Relaxed crystal structures

Nb3Al2C (P4132), relaxed in r2SCAN+rVV10:
{"group": "P4_132", "cell": {"a": 7.083}, "sites": [["Nb", "12d", 0.125, 0.2054, 0.4554], ["Al", "8c", 0.0705, 0.0705, 0.0705], ["C", "4a", 0.375, 0.375, 0.375]]}

Nb2AlC (P63/mmc), relaxed in r2SCAN+rVV10:
{"group": "P6_3/mmc", "cell": {"a": 3.098, "c": 13.937}, "sites": [["Nb", "4f", "1/3", "2/3", 0.0895], ["Al", "2d", "1/3", "2/3", 0.75], ["C", "2a", 0, 0, 0]]}

Nb2C (P-3m1), relaxed in r2SCAN+rVV10:
{"group": "P-3m1", "cell": {"a": 3.127, "c": 4.973}, "sites": [["Nb", "2d", "1/3", "2/3", 0.2509], ["C", "1a", 0, 0, 0]]}

Nb3C14Te6 (P3), relaxed in r2SCAN+rVV10:
{"group": "P3", "cell": {"a": 6.478, "c": 10.852}, "sites": [["Nb", "3d", 0.3329, -0.0002, 0.5], ["Te", "1a", 0, 0, 0.666], ["Te", "1b", "1/3", "2/3", 0.6658], ["Te", "1c", "2/3", "1/3", 0.6658], ["Te", "3d", 0.6668, 0.0004, 0.3342], ["C", "1b", "1/3", "2/3", 0.0003], ["C", "1c", "2/3", "1/3", 0.0017], ["C", "3d", 0.1905, 0.2381, -0.0009], ["C", "3d", 0.8095, 0.7619, -0.0006], ["C", "3d", 0.4762, 0.0952, 0.0007], ["C", "3d", 0.5238, 0.9047, 0]]}

Nb3C14Te6 (P-6), relaxed in r2SCAN+rVV10:
{"group": "P-6", "cell": {"a": 6.479, "c": 10.947}, "sites": [["Nb", "3k", 0.3331, -0.0002, 0.5], ["Te", "6l", 0.6668, 0.0004, 0.3341], ["C", "1c", "1/3", "2/3", 0], ["C", "1e", "2/3", "1/3", 0], ["C", "3j", 0.1905, 0.2381, 0], ["C", "3j", 0.8095, 0.762, 0], ["C", "3j", 0.4762, 0.0951, 0], ["C", "3j", 0.5238, 0.9047, 0]]}

CaAlC3 (P6/mmm), relaxed in r2SCAN+rVV10:
{"group": "P6/mmm", "cell": {"a": 4.339, "c": 8.728}, "sites": [["Ca", "2e", 0, 0, 0.2642], ["Al", "2d", "1/3", "2/3", 0.5], ["C", "6j", 0.3331, 0, 0]]}

BaAlC3 (P6/mmm), relaxed in r2SCAN+rVV10:
{"group": "P6/mmm", "cell": {"a": 4.355, "c": 10.423}, "sites": [["Ba", "2e", 0, 0, 0.2594], ["Al", "2d", "1/3", "2/3", 0.5], ["C", "6j", 0.3331, 0, 0]]}

Ba3Al2C12 (P-6m2), relaxed in r2SCAN+rVV10:
{"group": "P-6m2", "cell": {"a": 4.336, "c": 15.655}, "sites": [["Ba", "1c", "1/3", "2/3", 0], ["Ba", "2g", 0, 0, 0.3385], ["Al", "1d", "1/3", "2/3", 0.5], ["Al", "1f", "2/3", "1/3", 0.5], ["C", "12o", 0.3333, -0.0001, 0.1676]]}

Ba3Al3C16 (P6/mmm), relaxed in r2SCAN+rVV10:
{"group": "P6/mmm", "cell": {"a": 4.987, "c": 15.691}, "sites": [["Ba", "1a", 0, 0, 0], ["Ba", "2e", 0, 0, 0.341], ["Al", "3g", 0.5, 0, 0.5], ["C", "4h", "1/3", "2/3", 0.1643], ["C", "12o", 0.1669, 0.3338, 0.1663]]}

Sr3Al2C12 (P-6m2), relaxed in r2SCAN+rVV10:
{"group": "P-6m2", "cell": {"a": 4.338, "c": 14.376}, "sites": [["Sr", "1c", "1/3", "2/3", 0], ["Sr", "2g", 0, 0, 0.3412], ["Al", "1d", "1/3", "2/3", 0.5], ["Al", "1f", "2/3", "1/3", 0.5], ["C", "12o", 0.3333, -0.0001, 0.1696]]}
